Relaxed structures: Si0.84375Ge0.15625/Ge on Si(110)

Each layer is strained to the substrate's lattice, and an alloy is one quasirandom cell.

A superlattice of the two layers (Ge74Si54), relaxed in r2SCAN:
128
Lattice="7.682 0 0 0 10.864 0 0 0 31.819" pbc="T T T"
Si 0.025 0.011 0.997
Si 3.816 0.011 0.999
Si 1.923 4.088 0.992
Ge 5.759 4.088 0.999
Si 0.026 5.436 0.997
Si 3.814 5.439 0.992
Si 1.921 9.52 1.006
Ge 5.761 9.519 0.994
Si 0.011 1.39 2.89
Si 3.829 1.368 2.912
Si 1.924 2.737 2.912
Si 5.757 2.702 2.938
Si 0.012 6.785 2.913
Si 3.83 6.777 2.914
Si 1.923 8.144 2.914
Si 5.76 8.095 2.9
Ge 0.031 0.02 4.841
Si 1.916 4.082 4.844
Si 5.766 4.079 4.844
Si 0.004 5.438 4.842
Si 3.838 5.429 4.847
Si 1.941 9.479 4.841
Ge 5.74 9.476 4.835
Si 3.813 10.86 4.814
Si 0.01 1.382 6.798
Ge 3.831 1.361 6.771
Si 5.782 2.725 6.76
Si 1.9 2.756 6.781
Si 0.011 6.786 6.775
Si 3.831 6.779 6.779
Si 5.758 8.109 6.783
Si 1.925 8.153 6.779
Si 0.024 0.024 8.713
Si 3.817 0.004 8.734
Si 1.92 4.085 8.715
Ge 5.762 4.082 8.72
Si 0.027 5.457 8.714
Si 3.814 5.451 8.712
Si 1.918 9.503 8.715
Ge 5.765 9.5 8.719
Si 0.011 1.382 10.626
Si 3.829 1.362 10.647
Si 1.923 2.737 10.643
Si 0.012 6.785 10.648
Si 3.83 6.779 10.645
Si 1.921 8.15 10.645
Si 5.762 8.101 10.648
Si 5.759 2.702 10.67
Ge 0.029 0.019 12.581
Si 1.916 4.082 12.576
Si 5.766 4.081 12.576
Si 0.002 5.433 12.571
Si 3.839 5.426 12.575
Si 1.941 9.482 12.576
Ge 5.74 9.481 12.584
Si 3.815 10.86 12.553
Si 0.003 1.398 14.522
Ge 3.837 1.376 14.493
Si 1.9 2.739 14.501
Si 5.781 2.734 14.496
Si 0.004 6.794 14.49
Si 3.838 6.784 14.497
Si 1.926 8.126 14.491
Si 5.758 8.108 14.526
Ge 0 0.037 16.479
Ge 3.841 0.014 16.503
Ge 1.918 4.044 16.489
Ge 5.764 4.045 16.483
Ge 0.002 5.477 16.482
Ge 3.839 5.467 16.484
Ge 1.915 9.46 16.473
Ge 5.766 9.459 16.488
Ge 3.842 1.325 18.544
Ge 7.681 1.322 18.54
Ge 1.919 2.739 18.537
Ge 5.763 2.743 18.534
Ge -0.001 6.76 18.542
Ge 3.841 6.764 18.538
Ge 1.918 8.176 18.537
Ge 5.764 8.178 18.548
Ge 0 0.026 20.589
Ge 3.841 0.027 20.592
Ge 1.921 4.043 20.584
Ge 5.761 4.044 20.583
Ge 0 5.454 20.586
Ge 3.84 5.457 20.583
Ge 1.921 9.479 20.585
Ge 5.761 9.479 20.592
Ge 0 1.331 22.633
Ge 3.84 1.331 22.636
Ge 1.921 2.742 22.632
Ge 5.761 2.741 22.63
Ge 0 6.761 22.632
Ge 3.84 6.761 22.631
Ge 1.92 8.173 22.631
Ge 5.761 8.171 22.632
Ge 0 0.025 24.678
Ge 3.841 0.024 24.68
Ge 1.92 4.046 24.678
Ge 5.761 4.047 24.675
Ge 0 5.457 24.679
Ge 3.841 5.457 24.678
Ge 1.92 9.477 24.678
Ge 5.761 9.478 24.675
Ge 3.842 1.33 26.725
Ge 7.681 1.331 26.723
Ge 1.921 2.741 26.723
Ge 5.761 2.744 26.72
Ge 3.842 6.761 26.724
Ge 7.681 6.761 26.725
Ge 1.92 8.171 26.724
Ge 5.761 8.173 26.717
Ge 0.002 0.027 28.767
Ge 3.839 0.026 28.77
Ge 1.921 4.043 28.769
Ge 5.761 4.045 28.768
Ge 0.003 5.459 28.774
Ge 3.838 5.46 28.773
Ge 1.92 9.475 28.768
Ge 5.762 9.476 28.76
Ge 0.009 1.317 30.823
Ge 3.832 1.318 30.826
Ge 5.762 2.73 30.807
Ge 1.92 2.759 30.828
Ge 0.009 6.754 30.83
Ge 3.832 6.758 30.827
Ge 1.919 8.199 30.833
Ge 5.762 8.168 30.799
